Relaxed structures: amorphous B70N30 at 3.190 g/cm³

A learned potential made each cell by melting and quenching, and DFT then relaxed it at 0 K.

A cell of the glass, at a fixed density (B70N30), relaxed in r2SCAN+rVV10:
100
Lattice="8.4931 0 0 0 8.4931 0 0 0 8.4931" pbc="T T T"
B 6.793 1.516 0.213
B 7.599 7.065 0.203
B 2.34 4.36 0.275
B 2.129 1.863 0.438
B 2.952 7.021 0.459
N 5.769 0.655 0.625
B 5.113 5.573 0.68
N 1.372 0.518 0.819
N 2.475 5.733 0.824
B 4.368 4.111 0.89
B 6.141 4.086 0.854
B 0.687 4.325 0.922
B 4.347 0.924 1.099
B 8.404 0.906 1.123
B 6.734 5.774 1.062
B 1.044 5.958 1.147
N 7.726 8.102 1.435
B 3.963 7.783 1.474
B 1.88 3.251 1.607
B 3.545 5.464 1.717
B 6.294 8.333 1.829
B 1.964 8.151 1.964
B 5.596 6.805 2.075
B 0.223 3.31 2.174
B 4.687 3.203 2.349
N 6.209 3.157 2.281
B 7.364 4.393 2.271
N 4.161 1.756 2.381
N 8.298 1.794 2.35
N 1.168 6.851 2.388
B 2.731 1.932 2.646
B 7.154 6.112 2.701
B 8.258 7.33 2.659
B 6.92 1.98 2.853
N 2.022 0.66 3.109
N 3.278 5.656 3.148
N 6.18 0.734 3.203
N 2.488 3.285 3.179
B 4.288 6.851 3.226
B 0.601 1.107 3.524
B 4.717 0.976 3.619
B 3.63 4.213 3.56
B 1.817 6.047 3.6
B 1.087 3.521 3.665
B 6.5 3.468 3.82
B 7.01 5.054 3.9
B 5.892 6.39 3.856
N 8.331 8.291 3.988
N 4.074 8.131 4.082
B 6.921 0.14 4.433
B 4.938 3.272 4.376
B 2.619 8.392 4.352
N 0.64 2.304 4.515
N 1.115 4.809 4.459
N 1.875 7.075 4.723
N 4.554 1.959 4.855
B 7.676 2.524 4.911
B 5.533 5.09 4.933
N 4.21 4.423 4.978
B 8.191 5.039 5.013
B 0.466 7.415 4.989
N 6.204 7.416 5.004
N 7.018 1.224 5.535
B 4.776 7.783 5.479
B 2.359 0.755 5.661
B 1.537 2.142 5.732
B 3.303 2.094 5.813
N 7.742 3.72 5.854
B 1.758 4.784 5.904
N 8.306 6.368 5.865
B 5.618 1.586 5.983
B 2.349 6.336 6.002
B 3.477 4.948 6.173
B 6.877 6.722 6.237
N 6.009 5.349 6.444
B 3.956 6.669 6.411
N 4.913 0.413 6.619
B 0.936 0.805 6.609
B 6.501 3.968 6.61
B 2.455 3.488 6.704
B 7.705 0.54 6.803
N 5.608 2.781 6.931
N 2.253 0.113 7.043
B 0.843 6.023 6.987
B 3.568 0.957 7.106
B 8.155 3.465 7.294
B 4.745 5.519 7.314
B 2.732 7.268 7.311
B 4.155 2.695 7.447
N 6.964 7.739 7.396
B 1.128 2.461 7.507
B 0.999 4.292 7.616
B 3.677 4.164 7.792
B 5.57 8.199 7.816
B 8.079 1.826 7.943
B 6.665 3.05 8.114
B 4.445 7.003 8.116
N 0.554 6.766 8.336
B 1.506 7.935 8.325
N 3.591 1.604 8.461

A cell of the glass, at a fixed density (B70N30), relaxed in r2SCAN+rVV10:
100
Lattice="8.4931 0 0 0 8.4931 0 0 0 8.4931" pbc="T T T"
B 5.669 2.922 0.033
B 3.918 0.815 0.125
N 4.053 6.364 0.108
N 7.602 7.652 0.144
B 4.134 3.534 0.231
B 0.728 4.342 0.334
B 1.747 7.872 0.354
N 5.206 0.071 0.556
N 0.753 0.52 0.712
B 6.332 1.108 0.716
B 1.558 1.853 0.758
B 2.852 5.711 0.824
N 8.466 5.546 0.884
B 6.901 5.355 1.017
B 4.742 7.263 1.113
N 2.987 1.544 1.383
N 0.959 3.235 1.437
N 2.081 6.876 1.414
B 8.045 8.349 1.441
B 6.479 2.508 1.466
B 3.447 4.402 1.696
B 3.734 2.798 1.769
B 6.552 4.049 1.98
B 0.886 6.267 2.044
B 5.854 6.338 1.986
B 8.097 2.955 2.094
B 7.066 0.972 2.308
B 3.099 7.497 2.271
B 3.002 0.567 2.485
B 4.752 4.998 2.511
B 5.254 2.877 2.605
B 1.954 3.855 2.573
B 4.452 6.72 2.649
N 8.404 7.397 2.564
B 7.233 6.569 2.916
N 8.165 1.738 2.988
N 1.504 5.309 3.112
N 6.021 0.353 3.24
B 5.781 7.375 3.318
B 5.032 1.416 3.415
B 7.384 4.211 3.382
B 5.65 4.15 3.618
N 3.68 0.991 3.67
B 0.787 1.155 3.878
N 7.638 5.59 3.916
B 0.281 8.058 3.933
B 7.704 2.734 4.042
N 2.266 3.184 3.98
B 2.763 5.596 4.082
B 2.376 1.685 4.183
B 5.819 2.629 4.221
B 3.822 6.903 4.178
B 4.512 5.165 4.282
B 0.568 5.636 4.276
B 3.306 4.1 4.721
B 6.221 8.237 4.677
B 6.435 5.128 4.845
N 0.992 7.051 4.76
B 3.737 0.139 4.935
B 2.43 6.982 5.094
N 7.594 8.179 5.074
B 1.312 3.407 5.222
B 5.436 6.465 5.169
B 0.061 2.289 5.399
N 0.874 4.815 5.44
N 5.165 0.288 5.571
B 8.47 0.756 5.559
B 6.885 2.706 5.568
N 2.795 1.106 5.673
B 5.298 1.845 5.718
B 2.34 5.187 5.729
N 6.942 4.192 5.912
B 0.066 7.35 5.92
B 3.737 2.283 6.09
B 2.775 3.648 6.196
B 8.27 4.819 6.402
N 2.554 6.51 6.504
B 5.147 7.566 6.558
N 0.647 0.084 6.691
B 0.836 2.836 6.848
N 7.969 6.271 6.791
B 2.041 0.72 6.941
B 6.425 6.405 6.93
B 6.263 2.15 7.18
B 6.825 3.946 7.433
B 3.702 7.187 7.362
B 3.046 2.807 7.538
N 8.462 3.848 7.593
B 3.193 4.424 7.573
B 1.652 6.325 7.631
N 1.762 2.045 7.736
B 4.509 2.051 7.67
N 6.981 1.022 7.798
B 8.318 0.353 7.944
N 2.866 8.38 7.944
N 6.177 5.271 7.96
B 6.259 8.108 7.957
B 4.675 5.081 8.089
N 1.984 5.059 8.248
B 8.466 6.556 8.251

A cell of the glass, at a fixed density (B70N30), relaxed in r2SCAN+rVV10:
100
Lattice="8.4931 0 0 0 8.4931 0 0 0 8.4931" pbc="T T T"
N 7.768 4.548 0.3
B 2.291 5.027 0.253
B 8.008 0.87 0.43
B 0.016 3.319 0.364
N 1.079 0.648 0.527
N 0.096 6.808 0.456
B 2.062 3.503 0.737
B 7.051 7.26 0.671
N 7.666 2.26 0.894
B 4.43 6.034 0.923
N 3.936 7.415 0.894
B 6.172 2.755 1.037
N 5.28 1.498 1.122
N 3.458 3.151 1.28
B 3.824 1.752 1.401
B 6.12 6.087 1.431
N 7.267 0.005 1.463
N 2.001 5.701 1.564
B 6.988 4.684 1.731
B 0.853 6.59 1.734
N 0.97 3.567 1.758
B 1.546 0.647 1.99
B 0.104 2.461 2.097
B 6.072 0.669 2.152
B 3.829 7.954 2.25
N 3.065 0.852 2.298
B 0.983 4.892 2.438
B 5.01 5.229 2.434
B 3.205 5.64 2.427
B 5.87 3.643 2.528
N 1.035 7.821 2.6
B 3.86 3.875 2.655
B 7.872 5.741 2.711
B 8.058 8.21 2.732
N 5.192 8.189 2.909
B 5.945 6.885 2.973
B 0.361 1.324 3.212
N 3.216 6.915 3.197
B 6.182 2.253 3.406
B 7.22 4.215 3.443
N 7.398 6.997 3.408
B 7.237 1.022 3.71
B 7.899 2.625 3.666
B 3.349 1.305 3.78
N 5.204 5.844 3.816
B 1.951 7.429 3.835
N 1.273 4.795 3.94
B 2.786 4.516 4.053
B 4.627 0.255 4.196
B 3.594 2.95 4.256
B 3.985 6.42 4.412
B 4.993 1.861 4.474
B 0.63 2.061 4.648
B 0.206 3.861 4.556
B 6.121 5.101 4.733
B 1.403 6.202 4.746
B 2.65 0.168 4.936
B 2.239 2.08 4.928
B 7.446 7.229 4.88
N 7.052 0.231 5.002
B 5.618 0.425 5.466
N 0.268 6.798 5.543
B 4.232 7.708 5.49
B 3.062 5.424 5.552
N 6.667 6.166 5.638
B 4.668 3.13 5.688
B 2.911 3.589 5.725
N 5.786 4.054 5.66
B 1.113 1.052 5.898
N 8.371 4.203 5.996
B 7.838 1.069 6.061
B 7.027 3.505 6.162
B 8.028 5.683 6.253
B 0.655 7.971 6.415
B 2.613 1.435 6.466
N 6.966 2.18 6.494
B 5.576 1.753 6.607
B 2.023 6.1 6.678
B 1.259 3.876 6.83
B 3.018 8.22 6.755
B 3.884 5.816 7.015
N 4.293 7.292 6.951
B 6.633 6.143 7.132
B 4.07 2.531 7.186
N 1.895 7.434 7.202
B 5.58 8.36 7.2
B 7.877 0.036 7.434
N 1.363 5.181 7.554
N 6.703 7.553 7.677
B 3.308 1.169 7.878
B 1.672 1.549 7.993
N 1.196 2.918 7.993
B 8.474 5.634 8.055
B 4.982 1.142 8.166
B 6.372 4.827 8.22
B 0.814 7.881 8.214
B 4.13 8.174 8.241
N 3.809 5.171 8.322
B 4.213 3.685 8.433
N 5.656 3.638 8.476

A cell of the glass, at a fixed density (B70N30), relaxed in r2SCAN+rVV10:
100
Lattice="8.4931 0 0 0 8.4931 0 0 0 8.4931" pbc="T T T"
N 7.972 1.054 0.086
B 1.582 5.828 0.219
N 6.244 2.888 0.417
B 2.399 1.593 0.467
N 4.873 4.946 0.486
B 0.498 0.067 0.615
N 4.056 1.334 0.571
B 3.858 8.275 0.586
N 2.182 3.042 0.72
B 0.671 3.423 0.771
B 6.473 7.753 0.782
B 7.24 1.929 1.125
N 0.609 4.874 1.105
B 7.719 5.507 1.184
N 5.048 7.446 1.226
B 5.532 3.912 1.284
N 1.576 0.742 1.432
B 4.344 5.99 1.392
B 2.712 6.084 1.436
B 8.192 7.219 1.506
N 8.387 2.641 1.839
B 2.871 3.793 1.799
B 2.729 8.321 1.905
B 4.226 1.826 1.973
N 4.27 3.322 2.135
N 6.719 4.663 2.18
B 1.596 4.834 2.151
B 7.155 8.343 2.356
B 6.233 1.328 2.514
B 0.792 1.544 2.549
B 5.522 8.121 2.497
N 2.408 6.968 2.669
N 3.389 0.897 2.811
B 7.689 3.592 2.816
N 4.626 5.583 3
B 6.054 5.686 3.033
B 0.855 7.07 3.02
B 8.489 0.181 3.217
B 4.761 0.832 3.35
B 1.995 3.709 3.308
B 4.397 4.096 3.423
B 6.425 7.302 3.535
N 1.656 2.26 3.65
B 0.454 4.499 3.629
B 3.55 6.523 3.639
B 6.616 2.559 3.741
N 0.196 5.967 3.942
B 2.689 1.294 4.038
N 3.072 4.308 4.109
B 5.013 7.852 4.213
N 5.365 3.309 4.335
B 7.264 6.192 4.276
B 1.091 8.298 4.289
B 7.982 3.379 4.436
B 4.785 1.938 4.606
B 0.937 2.759 4.849
B 6.891 1.214 4.866
B 2.627 5.703 4.968
B 3.657 7.205 5.114
B 6.554 7.934 5.068
B 2.472 0.039 5.212
B 8.213 0.191 5.17
N 6.525 5.396 5.278
B 1.018 6.052 5.281
B 2.984 4.11 5.498
B 5.564 4.16 5.613
B 7.57 4.375 5.642
B 3.626 1.452 5.698
B 8.225 1.759 5.721
B 5.348 0.715 5.83
N 1.811 3.278 5.943
B 1.024 7.712 5.888
B 6.521 6.694 6.23
N 4.235 4.173 6.301
N 0.225 5.148 6.288
B 3.805 8.36 6.301
B 6.76 2.048 6.436
N 6.625 3.506 6.533
B 3.226 5.377 6.62
B 2.537 2.239 6.732
B 7.882 7.649 6.847
B 4.025 6.757 6.902
B 1.05 4.148 6.962
B 4.067 2.952 7.149
N 5.954 1.095 7.233
N 5.426 6.554 7.178
B 8.036 6.053 7.271
B 1.832 8.256 7.41
B 0.232 1.836 7.51
N 1.736 1.337 7.568
N 2.226 4.886 7.67
N 3.329 7.912 7.659
B 6.952 0.116 7.915
N 0.145 3.29 7.883
B 7.133 3.749 7.926
B 5.093 2.049 8.111
B 5.752 5.606 8.104
B 2.898 3.7 8.157
B 0.623 7.164 8.19
N 7.172 5.255 8.252

A cell of the glass, at a fixed density (B70N30), relaxed in r2SCAN+rVV10:
100
Lattice="8.4931 0 0 0 8.4931 0 0 0 8.4931" pbc="T T T"
B 5.48 8.151 0.012
B 0.717 5.739 0.184
B 8.332 8.323 0.232
B 6.876 4.644 0.258
B 7.507 2.257 0.357
B 4.638 3.884 0.401
B 4.162 6.962 0.368
B 3.824 0.104 0.476
B 5.251 1.446 0.575
B 5.803 6.61 0.592
B 2.456 6.129 0.788
N 1.152 0.224 0.982
N 0.347 2.681 0.976
N 8.135 5.181 1.013
B 6.801 7.744 1.181
N 6.494 1.826 1.328
N 3.52 3.722 1.331
N 5.893 4.192 1.335
N 4.093 1.233 1.448
B 3.054 2.35 1.369
B 2.6 4.717 1.581
B 3.255 7.279 1.687
B 1.583 7.449 1.725
B 0.878 1.494 1.837
B 0.191 3.926 1.819
B 4.741 6.386 1.912
B 7.721 6.348 1.962
B 6.98 0.659 2.103
B 6.332 3.042 2.188
N 2.141 2.069 2.534
N 1.475 4.456 2.529
B 5.596 5.146 2.569
N 0.51 6.93 2.605
B 4.408 0.608 2.757
N 8.279 1.013 2.776
N 7.681 3.499 2.863
B 5.821 8.093 2.859
N 6.859 5.87 3.11
B 4.358 7.389 3.112
B 2.913 8.075 3.123
B 5.315 2.935 3.449
B 1.967 3.352 3.418
B 0.816 5.55 3.422
B 0.31 8.248 3.493
B 2.87 1.26 3.6
B 8.164 2.285 3.615
B 7.792 4.827 3.696
N 5.146 4.335 3.817
B 4.584 1.546 4.065
B 3.619 4.083 4.098
B 6.525 7.056 4.112
B 1.798 0.135 4.177
N 0.935 2.826 4.459
B 3.176 6.994 4.559
N 7.84 7.844 4.612
B 3.525 2.577 4.681
N 7.383 2.002 4.84
B 3.066 5.291 4.936
B 1.503 5.889 4.991
N 5.137 0.897 5.234
B 1.709 1.755 5.193
N 7.487 4.476 5.165
B 5.908 4.718 5.187
B 8.2 3.152 5.406
N 5.811 6.263 5.383
B 0.253 7.002 5.438
B 1.884 7.528 5.386
B 7.854 0.672 5.461
B 6.273 1.638 5.704
B 4.345 6.376 5.663
B 3.606 3.863 5.837
N 2.962 2.471 6.034
N 0.794 1.006 6.127
B 4.707 0.026 6.225
B 8.459 5.141 6.151
B 3.342 7.528 6.241
N 5.111 4.037 6.313
B 2.262 5.023 6.391
N 8.008 6.507 6.608
B 6.511 6.628 6.741
B 1.527 8.319 6.85
B 6.886 0.675 6.93
B 0.304 1.854 7.147
B 5.873 2.878 7.057
B 8.414 3.474 7.092
N 5.892 8.082 7.082
B 3.27 0.266 7.317
B 3.522 6.167 7.324
B 3.493 1.961 7.354
B 1.175 4.487 7.491
B 4.809 4.974 7.578
B 1.826 6.068 7.655
B 0.442 7.151 7.654
N 7.115 3.4 7.886
N 6.129 5.719 7.937
N 7.82 1.078 7.968
N 4.835 2.441 8.027
B 1.186 2.938 8.212
B 2.138 0.64 8.429
N 2.418 2.113 8.443

A cell of the glass, at a fixed density (B70N30), relaxed in r2SCAN+rVV10:
100
Lattice="8.4931 0 0 0 8.4931 0 0 0 8.4931" pbc="T T T"
N 0.965 1.023 0.058
B 3.022 2.293 0.205
N 4.911 4.709 0.3
N 5.916 6.931 0.429
B 2.507 5.744 0.507
B 1.257 6.877 0.53
B 7.32 7.604 0.484
N 7.143 0.643 0.86
B 4.929 7.962 0.858
B 5.761 1.208 0.98
B 4.421 3.443 1.032
B 6.973 3.455 1.12
B 2.801 7.393 1.186
B 2.15 4.37 1.284
B 8.242 5.364 1.255
B 5.659 5.637 1.276
N 8.413 6.879 1.292
B 1.495 0.842 1.354
N 2.796 1.541 1.54
N 5.666 2.674 1.562
N 8.095 2.696 1.726
N 6.903 4.852 1.766
N 5.14 0.278 2.05
B 7.778 1.305 2.031
N 3.385 3.774 2.124
N 0.87 4.703 2.133
N 0.503 0.526 2.403
B 3.751 0.705 2.47
B 0.554 3.343 2.477
B 0.037 7.561 2.619
N 3.101 7.857 2.623
B 2.817 2.514 2.721
N 4.775 5.928 2.667
B 3.669 4.941 2.922
B 5.986 2.594 3.043
N 6.832 1.368 3.334
B 6.919 4.534 3.306
B 1.295 5.43 3.332
B 6.103 8.492 3.292
N 1.466 2.636 3.405
N 7.259 7.521 3.413
N 0.992 6.84 3.494
B 4.159 7.154 3.515
B 0.883 1.268 3.62
N 3.681 1.662 3.676
B 2.171 7.637 3.8
B 5.549 5.412 3.882
B 7.139 6.137 4.068
B 5.682 3.762 4.224
B 4.778 2.406 4.257
B 2.783 5.349 4.252
N 1.746 0.396 4.425
N 5.193 7.919 4.415
B 7.65 1.398 4.597
B 8.226 4.814 4.551
N 3.193 6.76 4.583
B 4.264 4.547 4.84
B 2.79 1.294 4.926
B 1.929 2.763 4.934
B 0.31 6.628 4.927
B 7.774 7.979 5
B 5.781 6.528 5.08
B 0.524 0.697 5.216
B 1.301 5.199 5.159
B 7.037 3.81 5.417
B 2.585 4.15 5.519
B 4.854 0.223 5.642
N 7.046 2.267 5.716
B 5.568 2.54 5.678
B 0.778 3.717 5.692
N 3.479 0.508 5.992
B 3.085 7.171 6.036
B 0.977 2.054 6.203
B 1.536 6.615 6.274
N 6.271 6.26 6.437
B 7.018 7.746 6.444
B 3.912 4.286 6.52
B 6.916 4.903 6.743
N 5.702 0.002 6.82
N 4.866 3.098 6.909
B 7.745 2.1 7.037
B 0.47 3.335 7.345
B 2.48 4.668 7.341
N 3.986 6.854 7.292
B 3.36 0.948 7.43
B 5.445 6.987 7.379
B 0.833 7.395 7.479
N 7.923 7.861 7.597
B 1.619 2.047 7.705
B 5.758 4.033 7.72
B 1.194 5.78 7.768
B 7.363 3.615 7.924
B 8.317 4.885 7.906
B 3.829 5.459 7.926
B 4.989 0.616 8.003
B 4.452 2.167 7.951
B 7.992 0.841 8.075
B 3.62 7.988 8.265
B 1.889 3.506 8.372
B 1.913 8.327 8.391
